Relaxed surfaces of ScZrN2 (P4/mmm)

Miller indices refer to the conventional cell with roughly a = 3.2 Å, c = 4.5 Å. A slab's termination, or an adsorbate's site, needn't be the most stable one. Unless it was free, the lattice is the bulk crystal's, which may come from another functional.

A (110) slab with N added as an adsorbate (N17Sc8Zr8), relaxed in RPBE with the first 16 atoms held:
33
Lattice="4.5697 4.5823 0 -4.5697 4.5823 0 0 0 21.8735" pbc="T T F"
N -2.285 4.582 6.244
N 2.285 4.582 6.244
Sc 0 0 6.342
N 0 2.291 6.26
Sc 0 4.582 6.342
N 0 6.873 6.26
Zr -2.285 2.291 6.366
Zr 2.285 2.291 6.366
N 0 0 8.51
N -2.285 2.291 8.478
N 2.285 2.291 8.478
N 0 4.582 8.51
Sc 0 2.291 8.57
Zr -2.285 4.582 8.588
Zr 2.285 4.582 8.588
Sc 0 6.873 8.57
Sc 0 0 10.822
Zr -2.285 2.291 10.8
Zr 2.285 2.291 10.8
Sc 0 4.582 10.833
N 0 2.307 10.856
N -2.27 4.582 10.914
N 2.27 4.582 10.913
N 0 6.858 10.856
N 0 0 12.816
Sc -0.001 2.25 13.126
N 2.283 2.291 13.118
Zr -2.269 4.582 13.093
N 0 4.582 13.148
Zr 2.269 4.582 13.095
Sc -0.001 6.914 13.126
N 2.283 6.874 13.118
N 4.56 4.582 14.208

A (110) slab with N added as an adsorbate (N17Sc8Zr8), relaxed in RPBE with the first 16 atoms held:
33
Lattice="4.5697 4.5823 0 -4.5697 4.5823 0 0 0 21.8735" pbc="T T F"
N -2.285 4.582 6.244
N 2.285 4.582 6.244
Sc 0 0 6.342
N 0 2.291 6.26
Sc 0 4.582 6.342
N 0 6.873 6.26
Zr -2.285 2.291 6.366
Zr 2.285 2.291 6.366
N 0 0 8.51
N -2.285 2.291 8.478
N 2.285 2.291 8.478
N 0 4.582 8.51
Sc 0 2.291 8.57
Zr -2.285 4.582 8.588
Zr 2.285 4.582 8.588
Sc 0 6.873 8.57
Zr -2.285 2.296 10.775
Sc -4.566 4.579 10.833
Sc -0.004 4.579 10.833
Zr -2.285 6.858 10.831
N -0.003 2.293 10.865
N -2.285 4.57 10.92
N 2.285 4.593 10.92
N 0.003 6.875 10.865
N 2.285 2.306 12.892
Zr 2.285 4.653 13.047
Sc 0.035 2.282 13.133
Zr -2.285 4.579 13.128
N 0.016 4.575 13.103
N 4.553 4.575 13.103
Sc -0.035 6.865 13.133
N -2.285 2.3 13.17
N -2.285 6.606 14.261
